Relaxed structures: Zn0.5625Cd0.4375Te/Zn0.0625Mg0.9375Te on Zn0.1875Cd0.8125Te(001)

Each layer is strained to the substrate's lattice, and an alloy is one quasirandom cell.

A superlattice of the two layers (Cd11Mg22Te48Zn15), relaxed in r2SCAN:
96
Lattice="9.1146 0 0 0 9.1146 0 0 0 37.4148" pbc="T T T"
Zn 0.021 0.02 0.63
Zn 4.533 0.022 0.603
Cd 4.531 4.538 0.631
Zn 0.024 4.532 0.704
Te 6.825 0.004 1.994
Te 2.285 0.084 2.076
Te 2.193 4.451 2.248
Te 6.921 4.558 2.164
Zn 2.257 2.199 3.695
Cd 6.839 2.216 3.74
Cd 2.266 6.887 3.721
Cd 6.844 6.903 3.734
Te 4.428 2.166 5.245
Te 0.115 2.153 5.267
Te 0.002 6.943 5.4
Te 4.55 6.939 5.38
Cd 0.046 4.506 6.847
Cd 4.504 4.51 6.842
Zn 0.035 0.033 6.865
Zn 4.508 0.038 6.853
Te 6.837 0.113 8.232
Te 2.263 0.011 8.36
Te 6.831 4.445 8.433
Te 2.277 4.57 8.565
Zn 2.258 2.233 9.878
Zn 6.855 2.216 9.854
Zn 2.256 6.912 9.891
Cd 6.854 6.898 9.864
Te 4.559 2.162 11.256
Te 9.111 2.255 11.324
Te 0.105 6.852 11.442
Te 4.447 6.947 11.377
Zn 0.032 0.036 12.826
Zn 4.519 0.039 12.839
Zn 0.034 4.515 12.803
Cd 4.513 4.512 12.839
Te 6.838 0.008 14.186
Te 2.27 0.118 14.309
Te 6.954 4.555 14.285
Te 2.149 4.437 14.409
Zn 2.231 2.236 15.916
Cd 6.87 2.24 15.906
Cd 2.239 6.872 15.878
Cd 6.88 6.88 15.886
Te 4.451 2.28 17.396
Te 0.096 2.184 17.519
Te 4.559 6.835 17.487
Te 0.004 6.933 17.607
Mg 4.546 0.026 19.037
Mg 0.02 4.537 19.049
Mg 4.54 4.533 19.028
Zn 0.029 0.027 19.085
Te 2.224 0.007 20.606
Te 6.907 0.027 20.559
Te 6.832 4.539 20.608
Te 2.285 4.554 20.652
Mg 2.27 2.27 22.231
Mg 6.852 2.271 22.216
Mg 2.27 6.848 22.22
Mg 6.852 6.851 22.174
Te 4.565 2.277 23.814
Te 9.114 2.283 23.837
Te 4.573 6.84 23.796
Te 9.105 6.834 23.818
Mg 0 4.563 25.432
Mg 4.563 4.563 25.424
Mg 0 9.111 25.421
Mg 4.563 9.111 25.412
Te 6.837 0.001 27.018
Te 2.277 4.558 27.04
Te 6.843 4.558 27.045
Te 2.284 9.114 27.013
Mg 2.271 2.264 28.637
Mg 6.848 2.264 28.637
Mg 2.272 6.851 28.634
Mg 6.848 6.852 28.634
Te 4.561 2.278 30.225
Te 4.561 6.836 30.218
Te 0 2.207 30.269
Te 0.001 6.903 30.26
Mg 4.564 4.561 31.819
Mg 9.111 4.56 31.801
Mg 4.565 9.11 31.818
Zn 9.113 9.108 31.774
Te 2.182 9.108 33.306
Te 6.939 9.099 33.325
Te 2.273 4.564 33.401
Te 6.845 4.572 33.421
Mg 2.229 2.25 34.941
Mg 6.887 2.25 34.951
Mg 2.231 6.864 34.966
Mg 6.891 6.864 35.009
Te 4.554 2.169 36.466
Te 4.539 6.946 36.517
Te 0.006 2.295 36.621
Te 0.028 6.817 36.673
